Relaxed crystal structures

TlMn3S6 (P-3m1), relaxed in r2SCAN:
{"group": "P-3m1", "cell": {"a": 3.41, "c": 19.696}, "sites": [["Tl", "1a", 0, 0, 0], ["Mn", "1b", 0, 0, 0.5], ["Mn", "2c", 0, 0, 0.2072], ["S", "2d", "1/3", "2/3", 0.1388], ["S", "2d", "1/3", "2/3", 0.4345], ["S", "2d", "1/3", "2/3", 0.7273]]}

Ti3VS6 (R-3), relaxed in r2SCAN:
{"group": "R-3", "cell": {"a": 5.921, "c": 17.581}, "sites": [["Ti", "3a", 0, 0, 0], ["Ti", "6c", 0, 0, 0.3298], ["V", "3b", 0, 0, 0.5], ["S", "18f", 0.003, 0.3381, 0.2509]]}

CoTi3S6 (R-3), relaxed in r2SCAN:
{"group": "R-3", "cell": {"a": 5.901, "c": 17.07}, "sites": [["Co", "3a", 0, 0, 0], ["Ti", "3b", 0, 0, 0.5], ["Ti", "6c", 0, 0, 0.169], ["S", "18f", 0.0018, 0.3373, 0.7492]]}

NaMn3S6 (P-3m1), relaxed in r2SCAN:
{"group": "P-3m1", "cell": {"a": 3.449, "c": 18.112}, "sites": [["Na", "1a", 0, 0, 0], ["Mn", "1b", 0, 0, 0.5], ["Mn", "2c", 0, 0, 0.1865], ["S", "2d", "1/3", "2/3", 0.1096], ["S", "2d", "1/3", "2/3", 0.4296], ["S", "2d", "1/3", "2/3", 0.7429]]}
